Relaxed point defects in AgCd2AlS4 (I-42m)

Each is one defect in a periodic cell, named by the atoms that it adds and removes. Nearby atoms may have rearranged, and its site needn't be the most stable one. Unless it was free, the lattice is the bulk crystal's, which may come from another functional.

S in place of one Al atom (Ag6Al5Cd12S25, charge +2, atomic moments summing to 0.7 μB), loosely relaxed in r2SCAN:
48
Lattice="2.9088 -8.7265 -5.4987 2.9088 8.7265 -5.4987 8.7265 -2.9088 5.4987" pbc="T T T"
Cd 5.938 -3.019 -8.304
Cd 5.749 2.94 -8.241
S 10.38 -1.37 -6.759
S 4.468 4.508 -6.779
S 7.147 -4.49 -6.674
S 4.657 -1.302 -6.69
S 7.146 1.158 -6.722
Ag 8.892 -3.03 -5.561
Al 5.804 -5.846 -5.459
S 5.914 -0.08 -5.542
Ag 2.908 -2.938 -5.398
S 7.183 -1.352 -4.458
S 10.31 1.328 -4.286
S 7.117 4.474 -4.257
S 4.489 7.134 -4.26
S 7.132 -7.15 -4.188
S 4.492 -4.519 -4.182
S 10.366 -4.532 -4.151
S 12.988 -1.35 -4.216
S 4.221 1.575 -4.17
Cd 5.936 -8.872 -2.812
Cd 11.608 -2.847 -2.751
Cd 8.745 0.095 -2.76
Cd 8.733 -5.855 -2.717
Cd 5.761 -2.909 -2.721
Cd 2.853 0.024 -2.722
Cd 5.787 2.93 -2.726
S 7.394 -4.21 -1.32
S 9.995 -1.567 -1.32
S 4.229 -1.548 -1.281
S 7.38 1.592 -1.271
S 10.056 4.202 -1.285
S 10.08 -7.4 -1.234
S 1.557 1.586 -1.217
Al 8.761 -8.739 0.007
Ag 5.827 -5.775 0.008
Al 2.916 -2.909 -0.033
Al 8.699 -2.895 -0.015
Ag 5.817 0.02 0.021
Ag 11.47 0.118 -0.02
Al 8.734 2.909 -0.007
Ag 11.609 5.788 -0.042
S 10.058 -4.206 1.222
S 7.389 -1.583 1.255
S 9.999 1.611 1.347
Cd 8.734 -5.799 2.696
Cd 5.844 -2.964 2.703
Cd 8.696 -0.047 2.781

Ag in place of one S atom (Ag7Al6Cd12S23, charge +1), relaxed in r2SCAN:
48
Lattice="2.9088 -8.7265 -5.4987 2.9088 8.7265 -5.4987 8.7265 -2.9088 5.4987" pbc="T T T"
Cd 5.805 -2.946 -8.275
Cd 8.658 -0.004 -8.308
Cd 5.806 2.839 -8.314
S 7.122 -4.511 -6.779
S 4.458 -1.363 -6.805
S 10.25 -1.304 -6.804
S 4.526 4.441 -6.802
Ag 7.413 1.611 -6.416
Al 5.805 -5.833 -5.517
Ag 8.717 -2.941 -5.538
Al 5.718 -0.089 -5.489
S 10.304 -4.499 -4.263
S 7.14 -1.322 -4.277
S 12.916 -1.349 -4.26
S 4.483 1.31 -4.253
S 4.479 7.1 -4.26
S 7.113 -7.151 -4.23
S 4.49 -4.521 -4.227
S 10.275 1.288 -4.237
S 7.113 4.452 -4.237
Cd 8.753 -5.853 -2.795
Cd 5.79 -2.896 -2.78
Cd 11.593 -2.921 -2.763
Cd 2.881 -0.015 -2.747
Cd 8.687 -0.026 -2.721
Cd 5.792 2.866 -2.723
Cd 11.649 2.882 -2.743
Cd 8.706 5.821 -2.736
S 7.478 -4.166 -1.369
S 10.032 -7.417 -1.273
S 4.232 -1.591 -1.275
S 10.074 -1.561 -1.266
S 1.569 1.575 -1.276
S 7.389 1.571 -1.263
S 10.044 4.212 -1.293
Al 8.699 -8.739 -0.039
Ag 11.613 -5.855 0.029
Al 2.911 -2.932 -0.04
Al 8.753 -2.88 -0.01
Ag 5.808 -0.01 0.015
Ag 11.633 0.023 0.002
Al 8.724 2.899 -0.011
Ag 6.231 -5.415 0.377
S 10.035 -4.244 1.256
S 7.389 -1.61 1.262
S 10.026 1.569 1.261
Cd 8.708 -0.017 2.74
Ag 8.715 -2.925 5.472

Ag in place of one S atom (Ag7Al6Cd12S23, charge +3), loosely relaxed in r2SCAN:
48
Lattice="2.9088 -8.7265 -5.4987 2.9088 8.7265 -5.4987 8.7265 -2.9088 5.4987" pbc="T T T"
Ag 5.642 -0.18 -8.663
Cd 5.891 -3.123 -8.232
S 10.294 -1.39 -6.752
S 4.492 -1.336 -6.775
S 4.47 4.472 -6.773
S 7.238 -4.517 -6.731
Al 5.855 -5.76 -5.483
Ag 8.728 -2.936 -5.474
Ag 2.909 2.956 -5.48
Al 5.472 -0.35 -5.067
S 4.519 7.09 -4.259
S 7.194 -7.001 -4.181
S 10.346 -4.451 -4.217
S 4.641 -4.322 -4.238
S 7.213 -1.303 -4.196
S 12.924 -1.288 -4.237
S 10.287 1.276 -4.239
S 4.468 1.357 -4.187
S 7.102 4.449 -4.248
Cd 6.321 -9.03 -3.181
Cd 2.654 -5.297 -3.214
Cd 11.604 2.906 -2.777
Cd 8.726 5.742 -2.753
Cd 8.828 -5.758 -2.697
Cd 11.433 -2.818 -2.694
Cd 8.729 0.071 -2.651
Cd 5.891 2.864 -2.69
Cd 5.925 -2.856 -2.591
Cd 2.875 0.036 -2.638
S 10.047 4.194 -1.267
S 10.061 -7.404 -1.245
S 7.508 -4.199 -1.232
S 4.26 -1.547 -1.22
S 10.041 -1.493 -1.166
S 7.402 1.583 -1.176
S 1.605 1.696 -1.245
Al 8.676 -8.712 -0.077
Al 2.946 -2.956 -0.079
Al 8.74 2.918 0.05
Ag 11.53 -5.863 0.148
Al 8.754 -2.86 0.072
Ag 5.812 0.033 0.127
Ag 6.146 -5.505 0.398
S 10.078 -4.195 1.333
S 7.377 -1.594 1.319
S 10.05 1.587 1.298
Cd 8.698 0.015 2.733
Ag 8.741 -2.879 5.083

Ag in place of one S atom (Ag7Al6Cd12S23, charge -1), relaxed in r2SCAN:
48
Lattice="2.9088 -8.7265 -5.4987 2.9088 8.7265 -5.4987 8.7265 -2.9088 5.4987" pbc="T T T"
Cd 5.772 -2.918 -8.305
Ag 6.252 0.181 -8.128
Cd 6.698 2.825 -7.449
S 7.099 -4.533 -6.833
S 10.186 -1.218 -6.803
S 4.694 4.394 -6.823
S 4.164 -1.634 -6.721
Al 5.611 -0.155 -5.722
Ag 8.668 -2.908 -5.577
Ag 2.953 2.977 -5.585
Al 5.813 -5.828 -5.484
Al 11.599 -0.058 -5.481
Ag 14.483 -2.88 -5.439
S 7.068 -1.276 -4.355
S 10.303 -4.473 -4.321
S 4.499 1.289 -4.343
S 7.133 -7.166 -4.248
S 4.474 -4.588 -4.166
S 12.965 -1.239 -4.165
S 10.308 1.354 -4.218
S 7.183 4.503 -4.229
S 4.511 7.137 -4.221
Cd 8.721 -5.778 -2.825
Cd 5.82 -2.902 -2.825
Cd 11.654 -2.908 -2.798
Cd 2.937 0.023 -2.761
Cd 8.682 -0.019 -2.817
Cd 5.795 2.89 -2.824
Cd 11.717 2.826 -2.697
Cd 5.96 -7.79 -1.961
S 9.941 -7.451 -1.326
S 7.492 -4.123 -1.328
S 4.241 -1.59 -1.289
S 10.069 -1.538 -1.303
S 1.581 1.581 -1.277
S 7.374 1.579 -1.323
S 10.051 4.225 -1.319
Ag 5.825 -5.807 -0.108
Al 8.709 2.908 -0.066
Al 2.908 -2.898 0.003
Al 8.772 -2.854 -0.005
Ag 5.803 -0.006 -0.001
Ag 11.435 -6.08 0.178
S 10.012 1.563 1.199
S 10.027 -4.207 1.311
S 7.412 -1.573 1.272
Cd 5.772 -2.828 2.78
Cd 8.725 0.018 2.765

Ag in place of one S atom (Ag7Al6Cd12S23, charge -3), loosely relaxed in r2SCAN:
48
Lattice="2.9088 -8.7265 -5.4987 2.9088 8.7265 -5.4987 8.7265 -2.9088 5.4987" pbc="T T T"
Cd 5.851 -2.728 -8.126
Cd 5.947 2.195 -8.019
S 7.076 -4.515 -6.909
S 10.248 -1.302 -6.773
S 4.239 -1.336 -6.696
S 4.675 4.453 -6.667
Ag 7.372 1.305 -5.998
Al 5.77 -5.696 -5.576
Ag 8.538 -2.876 -5.615
Al 11.638 -0.076 -5.509
Ag 2.952 8.58 -5.383
Al 5.389 0.101 -5.316
Al 5.801 5.888 -5.344
S 7.217 -7.096 -4.555
S 10.261 -4.429 -4.31
S 12.929 -1.449 -4.298
S 7.316 4.683 -4.287
S 6.782 -1.474 -4.239
S 4.33 -4.7 -4.128
S 10.569 1.213 -4.024
S 4.093 1.374 -4.003
S 4.617 7.295 -4.037
Cd 6.608 2.341 -3.658
Cd 8.497 0.027 -3.038
Cd 8.649 -5.819 -2.917
Cd 5.548 -3.05 -2.696
Cd 11.51 -2.851 -2.741
Cd 5.906 -8.093 -2.593
Cd 2.635 -0.007 -2.576
Cd 11.803 2.838 -2.571
S 7.531 -4.028 -1.409
S 9.95 -7.4 -1.335
S 9.976 -1.41 -1.325
S 7.43 1.622 -1.262
S 10.085 4.223 -1.291
S 4.12 -1.538 -1.244
S 1.396 1.672 -1.179
Ag 6.774 -6.224 -0.578
Ag 5.9 -0.083 -0.168
Al 8.775 -2.797 -0.012
Ag 11.609 0.121 -0.031
Al 8.714 2.953 -0.021
Ag 11.586 -5.985 0.059
S 9.967 -4.241 1.259
S 7.445 -1.531 1.293
S 10.073 1.75 1.308
Cd 8.754 0.124 2.708
Cd 5.834 -2.833 2.831

Ag in place of one S atom (Ag7Al6Cd12S23, charge +2, atomic moments summing to 0.5 μB), loosely relaxed in r2SCAN:
48
Lattice="2.9088 -8.7265 -5.4987 2.9088 8.7265 -5.4987 8.7265 -2.9088 5.4987" pbc="T T T"
Ag 5.813 0.006 -10.944
Cd 5.818 -3.084 -8.274
Ag 6.151 0.346 -7.958
S 7.166 -4.535 -6.763
S 4.448 -1.374 -6.82
S 4.509 4.498 -6.767
S 10.298 -1.356 -6.729
Al 5.813 -5.826 -5.515
Ag 8.709 -2.959 -5.509
Al 5.626 -0.168 -5.342
S 10.304 -4.51 -4.266
S 7.189 -1.285 -4.275
S 10.299 1.321 -4.254
S 4.489 1.364 -4.256
S 7.127 4.476 -4.252
S 7.15 -7.098 -4.22
S 4.578 -4.418 -4.245
S 12.922 -1.321 -4.187
S 4.49 7.096 -4.203
Cd 6.028 -8.808 -2.858
Cd 2.883 -5.602 -2.891
Cd 8.776 -5.822 -2.752
Cd 11.459 -2.898 -2.758
Cd 5.871 -2.846 -2.709
Cd 2.886 0.041 -2.724
Cd 8.726 0.049 -2.726
Cd 5.856 2.891 -2.733
Cd 8.732 5.783 -2.732
S 10.051 -7.427 -1.277
S 7.473 -4.191 -1.325
S 4.242 -1.549 -1.278
S 7.4 1.586 -1.253
S 10.082 4.229 -1.259
S 10.043 -1.525 -1.241
S 1.555 1.585 -1.238
Al 8.716 -8.715 -0.022
Al 2.946 -2.899 -0.037
Al 8.738 -2.872 0.009
Ag 5.824 0.019 0.019
Ag 11.629 0.048 -0.02
Al 8.744 2.908 -0.01
Ag 11.539 -5.897 0.106
Ag 6.071 -5.558 0.255
S 10.07 -4.204 1.267
S 7.366 -1.607 1.27
S 10.009 1.547 1.262
Cd 8.733 -5.801 2.735
Cd 8.701 -0.044 2.736

Ag in place of one S atom (Ag7Al6Cd12S23, charge -2, atomic moments summing to 0.5 μB), relaxed in r2SCAN:
48
Lattice="2.9088 -8.7265 -5.4987 2.9088 8.7265 -5.4987 8.7265 -2.9088 5.4987" pbc="T T T"
Ag 5.813 -0.121 -10.839
Cd 5.892 -2.8 -8.161
Cd 6.041 2.503 -8.121
S 7.175 -4.588 -6.981
S 10.237 -1.294 -6.81
S 4.387 -1.317 -6.707
S 4.642 4.464 -6.731
Ag 7.271 1.534 -5.958
Ag 8.561 -2.914 -5.661
Al 5.841 -5.72 -5.609
Al 11.611 -0.084 -5.509
Ag 2.919 3.062 -5.49
Al 5.812 5.864 -5.38
Al 5.455 0.096 -5.244
S 7.203 -7.12 -4.488
S 7.305 4.572 -4.355
S 10.292 -4.419 -4.323
S 4.434 -4.57 -4.238
S 6.919 -1.419 -4.229
S 12.945 -1.361 -4.225
S 10.374 1.192 -4.109
S 4.621 7.27 -4.066
S 3.991 1.263 -3.999
Cd 6.27 2.429 -3.502
Cd 8.714 -5.832 -2.936
Cd 8.578 -0.125 -2.815
Cd 5.625 -2.979 -2.718
Cd 11.591 -2.897 -2.734
Cd 8.688 5.858 -2.72
Cd 5.787 -8.116 -2.557
Cd 11.665 2.776 -2.625
Cd 2.556 -0.087 -2.503
S 7.569 -4.023 -1.449
S 9.952 -7.398 -1.3
S 7.433 1.615 -1.323
S 10.073 4.247 -1.291
S 4.155 -1.554 -1.234
S 10.075 -1.495 -1.24
S 1.402 1.671 -1.143
Ag 6.781 -6.197 -0.655
Ag 5.898 -0.046 -0.124
Ag 11.584 -5.89 0.01
Al 8.777 -2.843 0.023
Al 8.718 2.95 -0.04
S 9.936 -4.311 1.286
S 7.432 -1.555 1.29
S 10.043 1.72 1.306
Cd 8.735 0.089 2.733

Ag in place of one Cd atom (Ag7Al6Cd11S24, charge -1), relaxed in r2SCAN:
48
Lattice="2.9088 -8.7265 -5.4987 2.9088 8.7265 -5.4987 8.7265 -2.9088 5.4987" pbc="T T T"
Cd 5.822 -2.899 -8.256
Cd 8.683 0.037 -8.222
S 7.158 -4.501 -6.792
S 4.5 -1.323 -6.768
S 10.305 -1.313 -6.789
S 4.512 4.491 -6.755
S 7.133 1.325 -6.746
Al 5.818 -5.792 -5.498
Ag 2.917 -2.923 -5.488
Ag 8.73 -2.904 -5.509
Al 5.851 -0.003 -5.51
Al 11.641 -0.028 -5.488
Ag 2.938 2.921 -5.517
Ag 8.709 2.895 -5.515
Al 5.795 5.813 -5.507
S 4.496 -4.509 -4.256
S 7.136 -7.14 -4.239
S 10.311 -4.505 -4.224
S 7.138 -1.34 -4.208
S 12.954 -1.323 -4.246
S 4.504 1.301 -4.232
S 10.321 1.32 -4.233
S 7.138 4.508 -4.228
S 4.497 7.156 -4.233
Ag 2.907 -5.826 -2.76
Cd 5.781 -2.959 -2.776
Cd 11.67 -2.883 -2.774
Cd 2.921 -0.017 -2.755
Cd 8.743 -0.01 -2.761
Cd 5.826 2.898 -2.774
Cd 8.713 -5.828 -2.748
Cd 11.671 2.866 -2.716
Cd 8.722 5.816 -2.743
S 10.037 -7.41 -1.271
S 7.406 -4.228 -1.266
S 4.238 -1.596 -1.265
S 10.057 -1.594 -1.262
S 1.611 1.587 -1.286
S 7.414 1.583 -1.276
S 10.047 4.22 -1.277
Ag 11.627 -11.607 -0.001
Al 8.731 -2.912 0
Ag 5.815 0 -0.006
Al 8.727 2.912 0
S 10.038 -4.237 1.274
S 7.409 -1.59 1.271
S 10.04 1.586 1.273
Cd 8.726 -0.001 2.766

Ag in place of one Al atom (Ag7Al5Cd12S24, charge -2), relaxed in r2SCAN:
48
Lattice="2.9088 -8.7265 -5.4987 2.9088 8.7265 -5.4987 8.7265 -2.9088 5.4987" pbc="T T T"
Cd 5.756 -2.904 -8.276
S 4.335 -1.467 -6.897
S 7.284 1.456 -6.9
S 7.111 -4.437 -6.763
S 10.304 -1.316 -6.818
S 4.52 4.49 -6.79
Al 5.807 -5.755 -5.501
Ag 8.747 -2.896 -5.49
Ag 5.82 -0.023 -5.506
Al 11.591 -0.013 -5.503
Ag 2.955 2.949 -5.451
Al 5.827 5.795 -5.494
Ag 14.508 -2.934 -5.436
S 7.179 -7.117 -4.322
S 10.285 -4.527 -4.292
S 4.497 -4.425 -4.251
S 12.912 -1.306 -4.227
S 10.301 1.304 -4.208
S 7.135 4.486 -4.203
S 4.509 7.111 -4.237
S 7.287 -1.466 -4.091
S 4.361 1.436 -4.083
Cd 5.815 -8.665 -2.806
Cd 2.964 -5.828 -2.791
Cd 8.707 -5.805 -2.78
Cd 11.615 -2.963 -2.771
Cd 5.881 -2.923 -2.716
Cd 8.755 -0.092 -2.709
Cd 2.917 0.058 -2.68
Cd 5.756 2.905 -2.716
Cd 11.637 2.879 -2.745
S 9.984 -7.439 -1.302
S 4.233 -1.616 -1.253
S 7.428 1.584 -1.312
S 10.046 4.221 -1.27
S 7.473 -4.256 -1.205
S 10.127 -1.607 -1.202
S 1.526 1.611 -1.184
Ag 11.553 -5.839 -0.082
Ag 5.858 -0.023 -0.062
Ag 5.824 -5.804 -0.029
Al 8.795 -2.922 0.032
Al 8.709 2.888 -0.022
S 10.01 1.555 1.223
S 10.068 -4.235 1.345
S 7.43 -1.601 1.271
Cd 5.818 -2.912 2.737
Cd 8.737 0.004 2.762

Ag in place of one Al atom (Ag7Al5Cd12S24, charge -1, atomic moments summing to 0.8 μB), relaxed in r2SCAN:
48
Lattice="2.9088 -8.7265 -5.4987 2.9088 8.7265 -5.4987 8.7265 -2.9088 5.4987" pbc="T T T"
Cd 5.762 -2.892 -8.289
S 4.327 -1.46 -6.891
S 7.316 1.425 -6.894
S 7.113 -4.434 -6.773
S 10.298 -1.323 -6.806
S 4.518 4.468 -6.781
Al 5.813 -5.763 -5.505
Ag 8.717 -2.879 -5.482
Ag 5.816 -0.015 -5.523
Al 11.598 -0.016 -5.504
Al 5.825 5.788 -5.492
Ag 14.507 -2.93 -5.441
Ag 2.971 2.915 -5.441
S 7.184 -7.115 -4.324
S 10.269 -4.516 -4.293
S 4.498 -4.438 -4.244
S 12.918 -1.31 -4.221
S 10.31 1.315 -4.218
S 7.141 4.475 -4.214
S 4.507 7.115 -4.245
S 7.265 -1.385 -4.097
S 4.376 1.378 -4.064
Cd 5.843 -8.684 -2.831
Cd 2.964 -5.843 -2.783
Cd 8.71 -5.821 -2.774
Cd 11.606 -2.958 -2.786
Cd 5.851 -2.909 -2.72
Cd 2.872 0.027 -2.655
Cd 8.787 -0.039 -2.688
Cd 5.773 2.915 -2.716
Cd 11.641 2.882 -2.738
S 9.994 -7.435 -1.294
S 4.227 -1.613 -1.252
S 7.419 1.587 -1.3
S 10.05 4.223 -1.269
S 7.461 -4.228 -1.247
S 10.123 -1.607 -1.209
S 1.526 1.615 -1.19
Ag 11.564 -5.849 -0.057
Ag 5.854 -0.025 -0.056
Ag 5.853 -5.8 -0.04
Al 8.775 -2.916 0.033
Al 8.715 2.896 -0.023
S 10.019 1.55 1.229
S 10.059 -4.241 1.325
S 7.419 -1.598 1.271
Cd 5.815 -2.917 2.74
Cd 8.725 0 2.763

Cd in place of one S atom (Ag6Al6Cd13S23, charge +2), relaxed in r2SCAN:
48
Lattice="2.9088 -8.7265 -5.4987 2.9088 8.7265 -5.4987 8.7265 -2.9088 5.4987" pbc="T T T"
Cd 5.819 -2.959 -8.273
S 7.135 -4.505 -6.794
S 4.45 -1.37 -6.816
S 10.253 -1.358 -6.777
S 4.48 4.443 -6.777
Cd 7.378 1.59 -6.588
Al 5.815 -5.815 -5.539
Ag 8.702 -2.977 -5.519
Al 5.549 -0.25 -5.283
S 10.324 -4.48 -4.254
S 12.906 -1.36 -4.279
S 4.466 7.094 -4.284
S 7.17 -7.075 -4.244
S 4.565 -4.449 -4.237
S 7.165 -1.328 -4.246
S 4.452 1.326 -4.211
S 10.273 1.274 -4.24
S 7.108 4.448 -4.242
Cd 6.071 -8.927 -3.064
Cd 2.712 -5.577 -3.067
Cd 8.809 -5.817 -2.762
Cd 11.615 2.899 -2.75
Cd 5.84 -2.886 -2.692
Cd 11.579 -2.896 -2.747
Cd 2.836 -0.007 -2.696
Cd 8.703 0 -2.686
Cd 5.821 2.873 -2.702
Cd 8.733 5.785 -2.737
S 10.039 -7.427 -1.266
S 7.49 -4.192 -1.325
S 4.225 -1.583 -1.261
S 10.062 -1.565 -1.253
S 10.05 4.21 -1.273
S 1.55 1.596 -1.245
S 7.39 1.573 -1.242
Al 8.691 -8.743 -0.053
Ag 11.601 -5.859 0.033
Al 2.908 -2.942 -0.049
Al 8.756 -2.883 0.017
Ag 5.815 -0.008 0.028
Ag 11.592 0.012 0.009
Al 8.729 2.902 0.005
Ag 6.184 -5.467 0.358
S 10.046 -4.249 1.274
S 7.382 -1.61 1.272
S 10.03 1.576 1.276
Cd 8.708 -0.014 2.732
Ag 8.708 -2.923 5.459

Cd in place of one S atom (Ag6Al6Cd13S23, charge -2), loosely relaxed in r2SCAN:
48
Lattice="2.9088 -8.7265 -5.4987 2.9088 8.7265 -5.4987 8.7265 -2.9088 5.4987" pbc="T T T"
Cd 5.829 -2.74 -8.319
S 10.06 -1.124 -7.027
S 7.186 -4.411 -6.945
S 4.368 -1.362 -6.741
S 4.757 4.212 -6.742
Cd 6.558 2.021 -6.508
Al 11.445 -0.017 -5.654
Al 5.898 -5.67 -5.621
Ag 8.685 -2.768 -5.615
Ag 3.006 2.922 -5.394
Al 5.847 5.651 -5.409
Al 5.522 0.052 -5.319
S 12.722 -1.497 -4.595
S 7.277 -7.03 -4.484
S 4.5 -4.45 -4.377
S 10.323 -4.406 -4.35
S 7 -1.341 -4.211
S 7.279 4.351 -4.211
S 4.664 7.108 -4.208
S 10.333 1.248 -4.145
S 4.156 1.156 -3.869
Cd 3.497 -6.939 -3.75
Cd 8.734 -5.725 -2.884
Cd 5.747 -3.022 -2.75
Cd 11.66 -2.845 -2.758
Cd 8.665 -0.094 -2.771
Cd 5.803 2.797 -2.831
Cd 8.614 5.871 -2.671
Cd 11.81 2.605 -2.618
Cd 5.858 -7.658 -2.367
Cd 2.651 -0.187 -2.391
S 10.026 4.081 -1.435
S 9.915 -7.377 -1.342
S 7.545 -4.115 -1.312
S 7.389 1.53 -1.274
S 4.238 -1.722 -1.186
S 10.103 -1.54 -1.204
S 1.471 1.685 -1.158
Ag 6.097 -5.93 -0.203
Ag 11.51 -5.856 -0.052
Ag 5.857 -0.136 -0.012
Al 8.704 2.899 -0.049
Ag 11.616 5.402 -0.025
Al 8.802 -2.889 0.069
S 10.03 1.637 1.272
S 9.986 -4.32 1.371
S 7.437 -1.625 1.35
Cd 8.695 0.071 2.765

Cd in place of one S atom (Ag6Al6Cd13S23, charge -4), loosely relaxed in r2SCAN:
48
Lattice="2.9088 -8.7265 -5.4987 2.9088 8.7265 -5.4987 8.7265 -2.9088 5.4987" pbc="T T T"
Ag 5.747 0.028 -10.815
Cd 5.779 -2.702 -8.186
Cd 6.197 2.796 -7.764
S 7.1 -4.402 -6.829
S 4.244 -1.275 -6.765
S 10.39 -1.422 -6.659
S 4.463 4.587 -6.601
Cd 7.391 1.198 -6
Al 5.778 -5.784 -5.635
Ag 8.448 -2.473 -5.326
Al 5.716 5.874 -5.264
Al 5.539 -0.225 -5.17
S 7.262 -7.138 -4.618
S 4.281 -4.667 -4.459
S 10.333 -4.409 -4.411
S 10.536 1.45 -4.334
S 13.048 -1.203 -4.076
S 7.095 4.497 -4.141
S 4.225 1.271 -4.02
S 4.542 7.325 -4.042
S 6.478 -1.821 -3.847
Cd 8.285 0.193 -3.501
Cd 8.829 -5.942 -3.032
Cd 11.504 -2.751 -2.811
Cd 5.777 2.863 -2.737
Cd 8.714 5.788 -2.727
Cd 5.983 -8.234 -2.579
Cd 2.837 -0.183 -2.541
Cd 5.352 -3.698 -2.285
S 7.932 -4.052 -1.62
S 10.036 -7.546 -1.473
S 9.964 -1.274 -1.429
S 1.512 1.537 -1.293
S 7.517 1.595 -1.35
S 10.151 4.251 -1.291
S 4.196 -1.681 -1.092
Ag 6.431 -5.844 -0.803
Ag 11.515 -5.932 -0.17
Ag 6.024 -0.123 -0.184
Al 8.954 -2.796 -0.119
Al 8.771 2.951 -0.074
Al 8.828 -8.781 0.018
Ag 11.634 -0.01 -0.019
S 10.12 -4.207 1.215
S 7.477 -1.702 1.215
S 10.076 1.693 1.281
Cd 8.815 -0.05 2.609
Cd 8.856 -5.834 2.754

Cd in place of one S atom (Ag6Al6Cd13S23, charge -1, atomic moments summing to 0.5 μB), relaxed in r2SCAN:
48
Lattice="2.9088 -8.7265 -5.4987 2.9088 8.7265 -5.4987 8.7265 -2.9088 5.4987" pbc="T T T"
Cd 5.824 -2.769 -8.31
S 10.123 -1.152 -7.004
S 7.23 -4.398 -6.941
S 4.712 4.242 -6.78
S 4.419 -1.333 -6.734
Cd 6.489 2.053 -6.489
Al 5.947 -5.661 -5.634
Ag 8.714 -2.768 -5.596
Al 11.515 -0.037 -5.637
Ag 3.005 2.906 -5.419
Al 5.811 5.673 -5.429
Al 5.535 0.045 -5.262
S 12.79 -1.458 -4.477
S 7.26 -7.046 -4.443
S 4.549 -4.385 -4.423
S 10.333 -4.408 -4.341
S 7.236 4.317 -4.273
S 7.027 -1.339 -4.206
S 10.298 1.208 -4.191
S 4.658 7.137 -4.179
S 4.143 1.161 -3.864
Cd 3.539 -6.699 -3.789
Cd 8.763 -5.756 -2.887
Cd 5.802 2.779 -2.819
Cd 5.754 -2.974 -2.728
Cd 11.639 -2.884 -2.729
Cd 8.668 -0.112 -2.732
Cd 11.734 2.627 -2.663
Cd 8.614 5.822 -2.738
Cd 5.725 -7.911 -2.48
Cd 2.626 -0.186 -2.395
S 10.039 4.123 -1.407
S 9.956 -7.389 -1.331
S 7.508 -4.173 -1.329
S 7.406 1.54 -1.272
S 4.221 -1.703 -1.179
S 10.084 -1.578 -1.196
S 1.486 1.701 -1.136
Ag 6.101 -5.964 -0.204
Ag 11.51 -5.808 -0.059
Ag 5.85 -0.108 -0.012
Al 8.719 2.906 -0.044
Ag 11.609 5.469 0.043
Al 8.765 -2.924 0.059
S 7.417 -1.633 1.328
S 10.043 1.627 1.266
S 9.968 -4.328 1.365
Cd 8.709 0.046 2.74

Cd in place of one S atom (Ag6Al6Cd13S23, charge -3, atomic moments summing to 0.5 μB), loosely relaxed in r2SCAN:
48
Lattice="2.9088 -8.7265 -5.4987 2.9088 8.7265 -5.4987 8.7265 -2.9088 5.4987" pbc="T T T"
Cd 5.793 -2.713 -8.249
Cd 5.748 2.738 -8.153
S 7.077 -4.418 -6.838
S 10.333 -1.401 -6.788
S 4.345 -1.291 -6.74
S 4.41 4.632 -6.637
Cd 7.179 1.817 -6.177
Al 5.802 -5.771 -5.563
Ag 8.626 -2.791 -5.456
Al 11.737 -0.2 -5.517
Ag 3.038 8.474 -5.488
Al 5.662 -0.055 -5.303
Al 5.747 5.865 -5.341
S 7.243 -7.123 -4.504
S 4.409 -4.561 -4.293
S 10.304 -4.453 -4.275
S 13.088 -1.546 -4.341
S 7.098 4.437 -4.274
S 6.908 -1.52 -4.054
S 4.239 1.242 -4.046
S 4.661 7.303 -3.997
Cd 8.159 0.827 -3.793
S 10.773 0.9 -3.828
Cd 8.691 -5.825 -2.877
Cd 5.742 2.883 -2.761
Cd 8.649 5.786 -2.842
Cd 11.547 -2.776 -2.717
Cd 5.68 -3.171 -2.608
Cd 2.773 -0.118 -2.569
Cd 5.921 -8.177 -2.447
S 9.988 -7.48 -1.353
S 9.938 -1.456 -1.346
S 7.464 1.589 -1.345
S 10.005 4.252 -1.319
S 7.529 -4.241 -1.233
S 4.203 -1.65 -1.18
S 1.499 1.616 -1.247
Ag 6.88 -6.508 -0.332
Ag 11.591 -5.92 -0.107
Ag 5.958 -0.088 -0.147
Ag 11.62 -0.054 -0.065
Al 8.846 -2.85 -0.044
Al 8.699 2.928 -0.041
S 10.064 -4.267 1.245
S 7.451 -1.633 1.273
S 10.063 1.68 1.262
Cd 8.76 0.032 2.671
Cd 8.747 -5.758 2.784

Cd in place of one Ag atom (Ag5Al6Cd13S24, charge +1), relaxed in r2SCAN:
48
Lattice="2.9088 -8.7265 -5.4987 2.9088 8.7265 -5.4987 8.7265 -2.9088 5.4987" pbc="T T T"
Cd 5.798 -2.934 -8.203
S 7.127 -4.524 -6.763
S 10.318 -1.351 -6.76
S 4.497 -1.318 -6.764
S 7.142 1.321 -6.757
S 4.48 4.504 -6.765
Al 5.816 -5.824 -5.47
Ag 8.701 -2.92 -5.497
Al 5.82 -0.002 -5.489
S 7.139 -7.157 -4.231
S 4.481 -4.502 -4.233
S 10.312 -4.493 -4.238
S 7.132 -1.332 -4.226
S 12.974 -1.345 -4.216
S 4.497 1.329 -4.237
S 10.317 1.29 -4.243
S 7.11 4.5 -4.23
S 4.477 7.157 -4.218
Cd 8.721 -5.817 -2.751
Cd 2.938 -0.029 -2.792
Cd 8.719 -0.015 -2.757
Cd 5.849 -8.706 -2.705
Cd 2.933 -5.795 -2.71
Cd 5.817 -2.917 -2.744
Cd 11.599 -2.939 -2.711
Cd 5.818 2.894 -2.742
S 10.054 -7.411 -1.271
S 7.402 -4.238 -1.266
S 4.23 -1.578 -1.263
S 10.047 -1.579 -1.265
S 1.569 1.568 -1.281
S 7.436 1.605 -1.278
S 10.07 4.25 -1.287
Al 8.73 -8.735 -0.024
Ag 5.816 -5.814 0.001
Ag 11.632 -5.814 -0.009
Al 2.908 -2.906 -0.02
Al 8.725 -2.91 -0.01
Ag 5.837 0.015 -0.021
Ag 11.636 -0.008 -0.005
Al 8.732 2.914 0.017
S 10.041 -4.232 1.264
S 7.405 -1.585 1.256
S 10.066 1.596 1.263
Cd 8.742 -5.853 2.699
Cd 5.794 -2.89 2.696
Cd 8.705 0.026 2.708
Cd 8.726 -2.909 5.494
